Relaxed structures from a DFT study of the reaction O-H* + TiCl4 → O-TiCl3* + HCl (first ligand exchange) on hydroxylated anatase TiO2(001), with 4.7 terminal OH per nm²

They can include metastable forms and reference structures, such as a clean host or a free molecule. Learned potentials proposed many of the starting structures, and made any amorphous part.

A slab (Cl4H12O78Ti37), relaxed in r2SCAN+rVV10 with the first 63 atoms held:
131
Lattice="11.3252 0 0 0 11.3252 0 0 0 27.5" pbc="T T F"
H 8.209 0.358 6
H 1.219 0.565 6.51
H 5.074 3.08 6.616
O 7.602 0.597 6.709
H 11.316 2.146 6.725
O 0.296 0.587 6.818
O 3.492 0.589 6.821
H 3.692 1.567 6.768
H 7.426 2.144 6.76
O 11.254 3.138 6.787
O 4.137 3.077 6.883
O 7.269 3.125 6.881
O 0.017 5.879 7.621
O 3.733 5.895 7.627
O 7.56 5.909 7.598
O 11.28 9.149 7.622
O 3.805 9.166 7.598
O 7.571 9.197 7.658
Ti 11.31 4.165 8.206
Ti 3.755 10.856 8.22
Ti 7.536 10.867 8.233
Ti 3.772 4.221 8.28
Ti 7.527 4.213 8.252
Ti 11.322 10.812 8.269
Ti -0.001 7.499 8.414
Ti 3.772 7.538 8.405
Ti 7.549 7.511 8.417
O 5.666 11.151 8.643
O 1.909 3.917 8.657
O 9.411 4.004 8.693
O 9.453 11.131 8.65
O 5.644 4.198 8.778
O 5.663 7.532 8.775
O 9.434 7.519 8.785
O 1.884 7.566 8.78
O 1.871 10.9 8.752
O 3.765 3.738 10.233
O 7.541 3.722 10.218
O 11.323 3.737 10.187
O 7.551 11.246 10.197
O 11.315 11.25 10.237
O 3.781 11.277 10.204
O 3.774 7.502 10.328
O 7.546 7.479 10.333
O 11.324 7.494 10.337
Ti 1.874 3.714 10.639
Ti 9.431 3.734 10.633
Ti 5.655 11.305 10.639
Ti 9.438 11.298 10.65
Ti 5.659 3.75 10.664
Ti 1.887 7.501 10.727
Ti 5.658 7.518 10.728
Ti 9.437 7.509 10.728
Ti 1.89 11.271 10.658
O 1.876 1.839 11.058
O 5.665 1.846 11.059
O 9.434 1.844 11.06
O 1.883 5.615 11.093
O 5.657 5.631 11.125
O 9.435 5.617 11.103
O 1.894 9.389 11.119
O 5.66 9.404 11.093
O 9.427 9.398 11.096
O 1.897 11.287 12.641
O 5.655 11.294 12.62
O 9.426 11.291 12.622
O 1.872 3.729 12.671
O 5.66 3.736 12.691
O 9.44 3.732 12.681
O 1.883 7.504 12.695
O 5.658 7.523 12.693
O 9.433 7.513 12.692
Ti 1.893 9.407 13.037
Ti 5.657 9.417 13.03
Ti 9.423 9.412 13.025
Ti 1.898 1.843 13.094
Ti 5.658 1.842 13.104
Ti 9.419 1.849 13.094
Ti 1.883 5.588 13.115
Ti 5.658 5.596 13.116
Ti 9.433 5.588 13.117
O 3.772 9.444 13.434
O 7.545 9.454 13.428
O 11.321 9.454 13.423
O 11.323 1.844 13.515
O 3.772 1.863 13.526
O 7.548 1.859 13.525
O 3.766 5.641 13.549
O 7.549 5.646 13.551
O 11.32 5.652 13.558
O 5.66 1.515 15.013
O 9.441 1.53 15.014
O 1.877 1.551 15.021
O 1.879 9.383 14.99
O 5.659 9.371 14.983
O 9.437 9.384 14.98
O 1.872 5.755 15.097
O 5.657 5.771 15.092
O 9.443 5.762 15.099
Ti 7.544 9.403 15.348
Ti 11.32 9.418 15.322
Ti 3.774 9.401 15.354
Ti 3.777 1.389 15.515
Ti 7.544 1.387 15.512
Ti 11.324 1.399 15.456
Ti 3.777 6.037 15.53
Ti 7.538 6.039 15.53
Ti 11.32 6.052 15.529
O 3.757 7.71 16.098
O 7.555 7.712 16.092
O 11.323 7.727 16.054
O 11.317 11.06 16.117
O 3.763 11.004 16.155
O 7.554 11.003 16.155
O 11.313 2.607 16.835
O 3.785 2.452 16.89
O 7.557 2.453 16.888
H 3.809 3.442 17.035
H 7.523 3.442 17.036
O 3.783 4.997 17.04
O 7.53 5.001 17.045
H 0.006 4.15 17.086
O 11.316 5.152 17.192
H 11.115 2.346 17.747
H 3.281 5.358 17.792
H 7.998 5.375 17.809
Cl 9.42 6.975 18.706
Cl 1.888 6.829 18.792
Ti 11.256 5.821 19.215
Cl 11.043 3.647 19.714
Cl 11.259 6.421 21.339

A slab (Cl4H12O78Ti37), relaxed in r2SCAN+rVV10 with the first 63 atoms held:
131
Lattice="11.3252 0 0 0 11.3252 0 0 0 27.5" pbc="T T F"
H 8.209 0.358 6
H 1.219 0.565 6.51
H 5.074 3.08 6.616
O 7.602 0.597 6.709
H 11.316 2.146 6.725
O 0.296 0.587 6.818
O 3.492 0.589 6.821
H 3.692 1.567 6.768
H 7.426 2.144 6.76
O 11.254 3.138 6.787
O 4.137 3.077 6.883
O 7.269 3.125 6.881
O 0.017 5.879 7.621
O 3.733 5.895 7.627
O 7.56 5.909 7.598
O 11.28 9.149 7.622
O 3.805 9.166 7.598
O 7.571 9.197 7.658
Ti 11.31 4.165 8.206
Ti 3.755 10.856 8.22
Ti 7.536 10.867 8.233
Ti 3.772 4.221 8.28
Ti 7.527 4.213 8.252
Ti 11.322 10.812 8.269
Ti -0.001 7.499 8.414
Ti 3.772 7.538 8.405
Ti 7.549 7.511 8.417
O 5.666 11.151 8.643
O 1.909 3.917 8.657
O 9.411 4.004 8.693
O 9.453 11.131 8.65
O 5.644 4.198 8.778
O 5.663 7.532 8.775
O 9.434 7.519 8.785
O 1.884 7.566 8.78
O 1.871 10.9 8.752
O 3.765 3.738 10.233
O 7.541 3.722 10.218
O 11.323 3.737 10.187
O 7.551 11.246 10.197
O 11.315 11.25 10.237
O 3.781 11.277 10.204
O 3.774 7.502 10.328
O 7.546 7.479 10.333
O 11.324 7.494 10.337
Ti 1.874 3.714 10.639
Ti 9.431 3.734 10.633
Ti 5.655 11.305 10.639
Ti 9.438 11.298 10.65
Ti 5.659 3.75 10.664
Ti 1.887 7.501 10.727
Ti 5.658 7.518 10.728
Ti 9.437 7.509 10.728
Ti 1.89 11.271 10.658
O 1.876 1.839 11.058
O 5.665 1.846 11.059
O 9.434 1.844 11.06
O 1.883 5.615 11.093
O 5.657 5.631 11.125
O 9.435 5.617 11.103
O 1.894 9.389 11.119
O 5.66 9.404 11.093
O 9.427 9.398 11.096
O 1.899 11.292 12.644
O 5.655 11.29 12.614
O 9.422 11.295 12.634
O 1.869 3.719 12.669
O 5.664 3.728 12.694
O 9.442 3.728 12.679
O 1.881 7.505 12.697
O 5.655 7.52 12.692
O 9.438 7.513 12.686
Ti 1.892 9.407 13.036
Ti 5.655 9.413 13.029
Ti 9.422 9.415 13.025
Ti 1.901 1.846 13.099
Ti 5.661 1.839 13.088
Ti 9.425 1.864 13.091
Ti 1.882 5.588 13.114
Ti 5.662 5.598 13.127
Ti 9.432 5.601 13.121
O 3.771 9.423 13.433
O 7.542 9.407 13.424
O 11.319 9.441 13.417
O 3.774 1.848 13.529
O 7.552 1.823 13.508
O 11.316 1.814 13.531
O 0 5.634 13.546
O 3.765 5.629 13.542
O 7.55 5.622 13.561
O 5.677 1.495 15.002
O 5.654 9.424 14.982
O 9.436 9.399 14.978
O 1.878 9.462 14.985
O 1.887 1.633 15.051
O 9.414 1.681 15.075
O 1.874 5.773 15.084
O 5.643 5.816 15.082
O 9.459 5.847 15.068
Ti 7.54 9.378 15.346
Ti 11.317 9.447 15.316
Ti 3.77 9.422 15.353
Ti 0.007 1.447 15.481
Ti 3.787 1.408 15.518
Ti 7.55 1.374 15.487
Ti 0.002 6.084 15.519
Ti 3.777 6.06 15.517
Ti 7.554 6.038 15.55
O 0.049 7.767 16.037
O 3.732 7.742 16.09
O 7.521 7.756 16.124
O 7.571 11.036 16.124
O 11.285 11.105 16.102
O 3.764 11.039 16.159
O 3.941 2.469 16.907
O 0.035 2.628 16.879
O 7.326 2.448 16.965
H 3.864 3.465 17.015
H 7.574 4.015 17.049
O 3.747 5.005 17.014
O 7.596 5.006 16.959
H 0.027 4.174 17.056
O 11.292 5.175 17.155
H 6.472 2.359 17.414
H 10.901 2.467 17.723
H 3.174 5.321 17.74
Cl 9.543 7.284 18.59
Cl 1.841 6.487 19.024
Ti 11.019 5.793 19.2
Cl 10.218 3.7 19.479
Cl 10.961 6.205 21.365

A slab (Cl4H12O78Ti37), relaxed in r2SCAN+rVV10 with the first 63 atoms held:
131
Lattice="11.3252 0 0 0 11.3252 0 0 0 27.5" pbc="T T F"
H 8.209 0.358 6
H 1.219 0.565 6.51
H 5.074 3.08 6.616
O 7.602 0.597 6.709
H 11.316 2.146 6.725
O 0.296 0.587 6.818
O 3.492 0.589 6.821
H 3.692 1.567 6.768
H 7.426 2.144 6.76
O 11.254 3.138 6.787
O 4.137 3.077 6.883
O 7.269 3.125 6.881
O 0.017 5.879 7.621
O 3.733 5.895 7.627
O 7.56 5.909 7.598
O 11.28 9.149 7.622
O 3.805 9.166 7.598
O 7.571 9.197 7.658
Ti 11.31 4.165 8.206
Ti 3.755 10.856 8.22
Ti 7.536 10.867 8.233
Ti 3.772 4.221 8.28
Ti 7.527 4.213 8.252
Ti 11.322 10.812 8.269
Ti -0.001 7.499 8.414
Ti 3.772 7.538 8.405
Ti 7.549 7.511 8.417
O 5.666 11.151 8.643
O 1.909 3.917 8.657
O 9.411 4.004 8.693
O 9.453 11.131 8.65
O 5.644 4.198 8.778
O 5.663 7.532 8.775
O 9.434 7.519 8.785
O 1.884 7.566 8.78
O 1.871 10.9 8.752
O 3.765 3.738 10.233
O 7.541 3.722 10.218
O 11.323 3.737 10.187
O 7.551 11.246 10.197
O 11.315 11.25 10.237
O 3.781 11.277 10.204
O 3.774 7.502 10.328
O 7.546 7.479 10.333
O 11.324 7.494 10.337
Ti 1.874 3.714 10.639
Ti 9.431 3.734 10.633
Ti 5.655 11.305 10.639
Ti 9.438 11.298 10.65
Ti 5.659 3.75 10.664
Ti 1.887 7.501 10.727
Ti 5.658 7.518 10.728
Ti 9.437 7.509 10.728
Ti 1.89 11.271 10.658
O 1.876 1.839 11.058
O 5.665 1.846 11.059
O 9.434 1.844 11.06
O 1.883 5.615 11.093
O 5.657 5.631 11.125
O 9.435 5.617 11.103
O 1.894 9.389 11.119
O 5.66 9.404 11.093
O 9.427 9.398 11.096
O 5.656 11.291 12.623
O 9.444 11.298 12.642
O 1.875 3.714 12.668
O 5.656 3.721 12.693
O 9.444 3.721 12.68
O 1.897 7.494 12.692
O 5.667 7.517 12.692
O 9.413 7.522 12.661
O 1.871 11.286 12.655
Ti 1.885 9.403 13.038
Ti 5.657 9.414 13.03
Ti 9.424 9.421 13.027
Ti 1.879 1.848 13.107
Ti 5.652 1.846 13.092
Ti 9.44 1.872 13.107
Ti 1.898 5.588 13.111
Ti 5.667 5.602 13.132
Ti 9.423 5.617 13.092
O 3.77 9.38 13.425
O 7.545 9.399 13.428
O 11.316 9.354 13.424
O 3.76 1.8 13.512
O 7.556 1.798 13.531
O 0 5.611 13.509
O 7.551 5.581 13.543
O 11.315 1.802 13.567
O 3.775 5.598 13.568
O 5.646 1.619 15.025
O 9.446 6.098 14.967
O 1.88 9.44 14.982
O 5.652 9.458 14.978
O 9.433 9.45 14.983
O 1.893 1.73 15.087
O 9.426 1.788 15.122
O 1.859 5.814 15.077
O 5.685 5.876 15.077
Ti 3.769 9.387 15.342
Ti 7.542 9.431 15.35
Ti 11.317 9.402 15.331
Ti 11.321 6.093 15.444
Ti 3.781 1.406 15.502
Ti 7.558 1.458 15.504
Ti 3.782 6.043 15.542
Ti 7.571 6.115 15.514
Ti 0.007 1.461 15.552
O 0.025 7.773 16.113
O 3.76 7.766 16.121
O 7.526 7.818 16.147
O 0.004 11.106 16.05
O 3.745 11.072 16.096
O 7.534 11.111 16.093
O 10.975 4.869 16.767
O 7.243 2.578 16.938
O 3.8 4.995 16.938
O 7.86 5.051 16.894
O 3.947 2.426 17.038
H 7.637 4.078 16.991
H 0.002 3.363 17.122
H 3.857 4.007 17.054
H 10.067 4.925 17.119
O 0.064 2.363 17.179
H 6.363 2.523 17.339
H 3.404 2.075 17.771
Cl 9.427 0.563 18.622
Cl 1.939 0.701 18.777
Ti 11.255 1.626 19.249
Cl 11.007 3.762 19.748
Cl 11.262 0.903 21.328

A slab (Cl4H12O78Ti37), relaxed in r2SCAN+rVV10 with the first 63 atoms held:
131
Lattice="11.3252 0 0 0 11.3252 0 0 0 27.5" pbc="T T F"
H 8.209 0.358 6
H 1.219 0.565 6.51
H 5.074 3.08 6.616
O 7.602 0.597 6.709
H 11.316 2.146 6.725
O 0.296 0.587 6.818
O 3.492 0.589 6.821
H 3.692 1.567 6.768
H 7.426 2.144 6.76
O 11.254 3.138 6.788
O 4.137 3.077 6.883
O 7.269 3.125 6.881
O 0.017 5.879 7.621
O 3.733 5.895 7.627
O 7.56 5.909 7.598
O 11.28 9.149 7.622
O 3.805 9.166 7.598
O 7.571 9.197 7.658
Ti 11.31 4.165 8.206
Ti 3.755 10.856 8.22
Ti 7.536 10.867 8.233
Ti 3.772 4.221 8.28
Ti 7.527 4.213 8.252
Ti 11.322 10.812 8.269
Ti -0.001 7.499 8.414
Ti 3.772 7.538 8.405
Ti 7.549 7.511 8.417
O 9.453 11.131 8.65
O 5.666 11.151 8.643
O 1.91 3.917 8.657
O 9.411 4.004 8.693
O 5.644 4.198 8.778
O 5.663 7.532 8.775
O 9.434 7.519 8.785
O 1.884 7.566 8.78
O 1.871 10.9 8.752
O 3.765 3.738 10.233
O 7.541 3.722 10.218
O 11.323 3.737 10.187
O 7.551 11.246 10.197
O 11.315 11.25 10.237
O 3.781 11.277 10.204
O 3.774 7.502 10.328
O 7.546 7.479 10.333
O 11.324 7.494 10.337
Ti 1.874 3.714 10.639
Ti 9.431 3.734 10.633
Ti 5.655 11.305 10.639
Ti 9.438 11.298 10.65
Ti 5.659 3.75 10.664
Ti 1.887 7.501 10.727
Ti 5.658 7.518 10.728
Ti 9.437 7.51 10.728
Ti 1.89 11.271 10.658
O 1.876 1.839 11.058
O 5.665 1.846 11.06
O 9.434 1.844 11.06
O 1.883 5.615 11.093
O 5.657 5.632 11.125
O 9.435 5.617 11.103
O 1.894 9.389 11.119
O 5.66 9.404 11.093
O 9.427 9.398 11.096
O 5.647 11.294 12.632
O 9.436 11.293 12.634
O 1.886 3.716 12.672
O 5.66 3.722 12.69
O 9.423 3.72 12.679
O 1.865 7.507 12.671
O 5.671 7.517 12.691
O 9.434 7.51 12.685
O 1.891 11.287 12.655
Ti 1.876 9.41 13.036
Ti 5.663 9.416 13.027
Ti 9.431 9.414 13.028
Ti 5.654 1.849 13.106
Ti 1.885 1.855 13.108
Ti 9.429 1.862 13.097
Ti 1.866 5.606 13.096
Ti 5.676 5.598 13.116
Ti 9.433 5.599 13.122
O 3.768 9.358 13.425
O 7.545 9.392 13.423
O 11.319 9.379 13.431
O -0.001 1.807 13.533
O 3.771 1.802 13.546
O 7.543 1.798 13.527
O 3.773 5.615 13.515
O 11.317 5.58 13.539
O 7.543 5.606 13.563
O 1.887 6.019 14.994
O 1.884 9.442 14.993
O 5.656 9.462 14.975
O 9.43 9.464 14.979
O 1.892 1.722 15.086
O 5.652 1.7 15.075
O 9.431 1.718 15.065
O 5.637 5.835 15.083
O 9.444 5.899 15.055
Ti 3.77 9.393 15.327
Ti 7.544 9.414 15.343
Ti 11.316 9.415 15.347
Ti 3.773 6.078 15.444
Ti 3.774 1.432 15.534
Ti 7.554 1.439 15.518
Ti 11.313 1.449 15.516
Ti 0.001 6.097 15.513
Ti 7.555 6.071 15.546
O 3.789 7.759 16.104
O 7.531 7.797 16.124
O 11.305 7.808 16.143
O 3.774 11.088 16.065
O 7.542 11.098 16.103
O 11.319 11.108 16.091
O 3.512 4.845 16.788
O 0.16 5.036 16.903
O 7.544 2.49 17.018
O 11.294 2.494 17.028
H 0.033 4.051 17.033
O 7.581 5.046 16.953
H 3.795 3.319 17.122
H 7.595 4.053 17.071
O 3.809 2.318 17.193
H 2.651 4.934 17.229
H 0.404 2.101 17.803
H 7.038 2.121 17.766
Cl 1.86 0.503 18.674
Cl 5.704 0.674 18.818
Ti 3.708 1.62 19.243
Cl 3.45 3.76 19.73
Cl 3.694 0.938 21.339

A slab (H12O78Ti36), relaxed in r2SCAN+rVV10 with the first 63 atoms held:
126
Lattice="11.3252 0 0 0 11.3252 0 0 0 27.5" pbc="T T F"
H 8.209 0.358 6
H 1.219 0.565 6.51
H 5.074 3.08 6.616
O 7.602 0.597 6.709
H 11.316 2.146 6.725
O 0.296 0.587 6.818
O 3.492 0.589 6.821
H 3.692 1.567 6.768
H 7.426 2.144 6.76
O 11.254 3.138 6.788
O 4.137 3.077 6.883
O 7.269 3.125 6.881
O 0.017 5.879 7.621
O 3.733 5.895 7.627
O 7.56 5.909 7.598
O 11.28 9.149 7.622
O 3.805 9.166 7.598
O 7.571 9.197 7.658
Ti 11.31 4.165 8.206
Ti 3.755 10.856 8.22
Ti 7.536 10.867 8.233
Ti 3.772 4.221 8.28
Ti 7.527 4.213 8.252
Ti 11.322 10.812 8.269
Ti -0.001 7.499 8.414
Ti 3.772 7.538 8.405
Ti 7.549 7.511 8.417
O 9.453 11.131 8.65
O 5.666 11.151 8.643
O 1.91 3.917 8.657
O 9.411 4.004 8.693
O 5.644 4.198 8.778
O 5.663 7.532 8.775
O 9.434 7.519 8.785
O 1.884 7.566 8.78
O 1.871 10.9 8.752
O 3.765 3.738 10.233
O 7.541 3.722 10.218
O 11.323 3.737 10.187
O 7.551 11.246 10.197
O 11.315 11.25 10.237
O 3.781 11.277 10.204
O 3.774 7.502 10.328
O 7.546 7.479 10.333
O 11.324 7.494 10.337
Ti 1.874 3.714 10.639
Ti 9.431 3.734 10.633
Ti 5.655 11.305 10.639
Ti 9.438 11.298 10.65
Ti 5.659 3.75 10.664
Ti 1.887 7.501 10.727
Ti 5.658 7.518 10.728
Ti 9.437 7.51 10.728
Ti 1.89 11.271 10.658
O 1.876 1.839 11.058
O 5.665 1.846 11.06
O 9.434 1.844 11.06
O 1.883 5.615 11.093
O 5.657 5.632 11.125
O 9.435 5.617 11.103
O 1.894 9.389 11.119
O 5.66 9.404 11.093
O 9.427 9.398 11.096
O 1.89 11.291 12.647
O 5.655 11.303 12.636
O 9.431 11.281 12.607
O 1.88 3.724 12.671
O 5.654 3.738 12.693
O 9.438 3.725 12.682
O 1.88 7.501 12.695
O 5.668 7.53 12.675
O 9.435 7.505 12.695
Ti 1.887 9.406 13.04
Ti 5.662 9.428 13.029
Ti 9.432 9.403 13.03
Ti 1.881 1.842 13.111
Ti 9.434 1.83 13.077
Ti 5.65 1.866 13.106
Ti 1.888 5.585 13.108
Ti 5.665 5.623 13.11
Ti 9.429 5.578 13.12
O 3.774 9.428 13.426
O 7.549 9.426 13.429
O 11.321 9.439 13.427
O 7.54 1.836 13.508
O 11.316 1.85 13.521
O 3.765 5.638 13.528
O 3.773 1.84 13.554
O 0 5.64 13.561
O 7.555 5.618 13.562
O 9.42 1.392 14.962
O 1.86 1.599 15.049
O 5.644 5.995 15.022
O 1.884 9.406 14.984
O 5.66 9.374 14.979
O 9.437 9.403 14.983
O 5.685 1.678 15.083
O 1.901 5.769 15.108
O 9.442 5.752 15.118
Ti 3.776 9.424 15.346
Ti 11.323 9.409 15.342
Ti 7.547 9.388 15.352
Ti 3.76 1.432 15.539
Ti 7.549 1.374 15.466
Ti 11.301 1.381 15.493
Ti 11.31 6.044 15.521
Ti 3.769 6.099 15.493
Ti 7.532 6.059 15.543
O 0.017 7.718 16.088
O 3.733 7.767 16.125
O 7.581 7.756 16.15
O 3.789 11.049 16.136
O 7.51 11.032 16.133
O 0.011 11.015 16.158
O 7.922 2.529 16.851
O 11.035 2.476 16.857
O 3.708 2.466 16.952
H 3.76 3.457 17.025
H 11.196 3.456 16.988
H 7.478 4.04 16.998
O 4.044 5.019 16.966
O 7.288 5.02 16.959
H 8.861 2.528 17.111
O 0.048 4.998 17.053
H 4.957 5.05 17.299
H 0.663 5.233 17.756

A slab (Cl3H11O78Ti37), relaxed in r2SCAN+rVV10 with the first 63 atoms held:
129
Lattice="11.3252 0 0 0 11.3252 0 0 0 27.5" pbc="T T F"
H 8.209 0.358 6
H 1.219 0.565 6.51
H 5.074 3.08 6.616
O 7.602 0.597 6.709
H 11.316 2.146 6.725
O 0.296 0.587 6.818
O 3.492 0.589 6.821
H 3.692 1.567 6.768
H 7.426 2.144 6.76
O 11.254 3.138 6.788
O 4.137 3.077 6.883
O 7.269 3.125 6.881
O 0.017 5.879 7.621
O 3.733 5.895 7.627
O 7.56 5.909 7.598
O 11.28 9.149 7.622
O 3.805 9.166 7.598
O 7.571 9.197 7.658
Ti 11.31 4.165 8.206
Ti 3.755 10.856 8.22
Ti 7.536 10.867 8.233
Ti 3.772 4.221 8.28
Ti 7.527 4.213 8.252
Ti 11.322 10.812 8.269
Ti -0.001 7.499 8.414
Ti 3.772 7.538 8.405
Ti 7.549 7.511 8.417
O 5.666 11.151 8.643
O 1.909 3.917 8.657
O 9.411 4.004 8.693
O 9.453 11.131 8.65
O 5.644 4.198 8.778
O 5.663 7.532 8.775
O 9.434 7.519 8.785
O 1.884 7.566 8.78
O 1.871 10.9 8.752
O 3.765 3.738 10.233
O 7.541 3.722 10.218
O 11.323 3.737 10.187
O 7.551 11.246 10.197
O 11.315 11.25 10.237
O 3.781 11.277 10.204
O 3.774 7.502 10.328
O 7.546 7.479 10.333
O 11.324 7.494 10.337
Ti 1.874 3.714 10.639
Ti 9.431 3.734 10.633
Ti 5.655 11.305 10.639
Ti 9.438 11.298 10.65
Ti 5.659 3.75 10.664
Ti 1.887 7.501 10.727
Ti 5.658 7.518 10.728
Ti 9.437 7.509 10.728
Ti 1.89 11.271 10.658
O 1.876 1.839 11.058
O 5.665 1.846 11.059
O 9.434 1.844 11.06
O 1.883 5.615 11.093
O 5.657 5.631 11.125
O 9.435 5.617 11.103
O 1.894 9.389 11.119
O 5.66 9.404 11.093
O 9.427 9.398 11.096
O 1.893 11.288 12.643
O 5.661 11.285 12.606
O 9.432 11.3 12.642
O 1.872 3.721 12.67
O 5.653 3.728 12.694
O 9.447 3.733 12.681
O 1.882 7.496 12.701
O 5.65 7.516 12.696
O 9.434 7.523 12.661
Ti 1.885 9.402 13.042
Ti 5.657 9.41 13.033
Ti 9.429 9.423 13.03
Ti 1.896 1.836 13.104
Ti 5.659 1.829 13.083
Ti 9.442 1.874 13.103
Ti 1.873 5.579 13.118
Ti 5.653 5.59 13.122
Ti 9.428 5.62 13.093
O 3.771 9.429 13.434
O 7.545 9.413 13.432
O 11.319 9.425 13.429
O 7.562 1.837 13.516
O 11.322 1.826 13.544
O 3.78 1.852 13.52
O 7.538 5.612 13.536
O 11.323 5.625 13.549
O 3.753 5.628 13.569
O 5.678 1.405 14.969
O 1.905 1.567 15.037
O 9.436 6.085 14.97
O 1.88 9.423 14.987
O 5.656 9.413 14.984
O 9.435 9.366 14.981
O 9.424 1.722 15.102
O 1.846 5.724 15.142
O 5.66 5.799 15.097
Ti 11.318 9.417 15.345
Ti 3.77 9.399 15.357
Ti 7.545 9.392 15.356
Ti 0.018 1.44 15.516
Ti 3.796 1.365 15.502
Ti 7.551 1.388 15.477
Ti 3.771 6.036 15.53
Ti 7.554 6.082 15.501
Ti 11.297 6.074 15.511
O 0.051 7.75 16.106
O 3.733 7.716 16.099
O 7.597 11.046 16.124
O 11.286 11.071 16.109
O 7.505 7.766 16.152
O 3.763 11.005 16.172
O 4.02 2.449 16.866
O 7.181 2.526 16.876
O 0.189 2.555 16.9
O 7.896 4.978 16.855
O 10.704 5 16.936
H 3.953 3.45 16.965
H 7.63 4.016 16.96
O 3.84 4.963 17.008
H 9.717 4.952 16.982
H 6.268 2.486 17.211
H 3.205 5.152 17.734
Ti 0.195 3.611 18.361
Cl 1.49 5.448 18.854
Cl 9.576 3.55 19.372
Cl 1.391 2.243 19.624

A slab (Cl3H11O78Ti37), relaxed in r2SCAN+rVV10 with the first 63 atoms held:
129
Lattice="11.3252 0 0 0 11.3252 0 0 0 27.5" pbc="T T F"
H 8.209 0.358 6
H 1.219 0.565 6.51
H 5.074 3.08 6.616
O 7.602 0.597 6.709
H 11.316 2.146 6.725
O 0.296 0.587 6.818
O 3.492 0.589 6.821
H 3.692 1.567 6.768
H 7.426 2.144 6.76
O 11.254 3.138 6.788
O 4.137 3.077 6.883
O 7.269 3.125 6.881
O 0.017 5.879 7.621
O 3.733 5.895 7.627
O 7.56 5.909 7.598
O 11.28 9.149 7.622
O 3.805 9.166 7.598
O 7.571 9.197 7.658
Ti 11.31 4.165 8.206
Ti 3.755 10.856 8.22
Ti 7.536 10.867 8.233
Ti 3.772 4.221 8.28
Ti 7.527 4.213 8.252
Ti 11.322 10.812 8.269
Ti -0.001 7.499 8.414
Ti 3.772 7.538 8.405
Ti 7.549 7.511 8.417
O 5.666 11.151 8.643
O 1.909 3.917 8.657
O 9.411 4.004 8.693
O 9.453 11.131 8.65
O 5.644 4.198 8.778
O 5.663 7.532 8.775
O 9.434 7.519 8.785
O 1.884 7.566 8.78
O 1.871 10.9 8.752
O 3.765 3.738 10.233
O 7.541 3.722 10.218
O 11.323 3.737 10.187
O 7.551 11.246 10.197
O 11.315 11.25 10.237
O 3.781 11.277 10.204
O 3.774 7.502 10.328
O 7.546 7.479 10.333
O 11.324 7.494 10.337
Ti 1.874 3.714 10.639
Ti 9.431 3.734 10.633
Ti 5.655 11.305 10.639
Ti 9.438 11.298 10.65
Ti 5.659 3.75 10.664
Ti 1.887 7.501 10.727
Ti 5.658 7.518 10.728
Ti 9.437 7.509 10.728
Ti 1.89 11.271 10.658
O 1.876 1.839 11.058
O 5.665 1.846 11.059
O 9.434 1.844 11.06
O 1.883 5.615 11.093
O 5.657 5.631 11.125
O 9.435 5.617 11.103
O 1.894 9.389 11.119
O 5.66 9.404 11.093
O 9.427 9.398 11.096
O 5.656 11.297 12.619
O 9.446 11.28 12.603
O 1.877 3.727 12.671
O 5.653 3.729 12.692
O 9.441 3.725 12.685
O 1.912 7.509 12.68
O 5.657 7.524 12.696
O 9.419 7.509 12.691
O 1.87 11.298 12.661
Ti 1.89 9.416 13.041
Ti 5.658 9.417 13.033
Ti 9.434 9.405 13.03
Ti 5.653 1.842 13.098
Ti 9.428 1.832 13.07
Ti 1.87 1.864 13.114
Ti 1.909 5.609 13.105
Ti 5.655 5.596 13.12
Ti 9.431 5.584 13.118
O 11.323 9.392 13.432
O 3.774 9.462 13.435
O 7.548 9.454 13.431
O 11.317 1.84 13.54
O 7.55 1.855 13.501
O 0.001 5.636 13.532
O 3.751 1.842 13.55
O 3.786 5.62 13.55
O 7.543 5.632 13.561
O 9.434 1.355 14.946
O 5.681 1.522 15.009
O 1.906 5.938 15.033
O 1.886 9.364 14.989
O 5.661 9.398 14.984
O 9.437 9.416 14.983
O 1.832 1.726 15.114
O 5.657 5.806 15.109
O 9.436 5.796 15.091
Ti 11.324 9.38 15.347
Ti 3.772 9.447 15.358
Ti 7.548 9.408 15.351
Ti 7.55 1.354 15.46
Ti 11.291 1.395 15.503
Ti 3.771 1.453 15.519
Ti 0.014 6.049 15.482
Ti 3.779 6.102 15.549
Ti 7.542 6.055 15.535
O 7.571 7.727 16.109
O 11.293 7.732 16.123
O 3.79 7.771 16.13
O 0.049 11.048 16.105
O 3.738 11.063 16.142
O 7.532 11.006 16.171
O 7.82 2.497 16.788
O 3.959 2.57 16.829
O 0.199 4.874 16.822
O 10.65 2.462 16.931
H 7.6 3.465 16.942
H 9.665 2.519 16.95
H 3.875 3.549 17.019
O 7.522 5.006 17.046
O 3.662 5.087 17.063
H 8.027 5.209 17.846
H 3.113 5.32 17.835
Ti 0.219 3.839 18.285
Cl 1.561 2.11 18.7
Cl 9.624 3.978 19.396
Cl 1.466 5.322 19.465
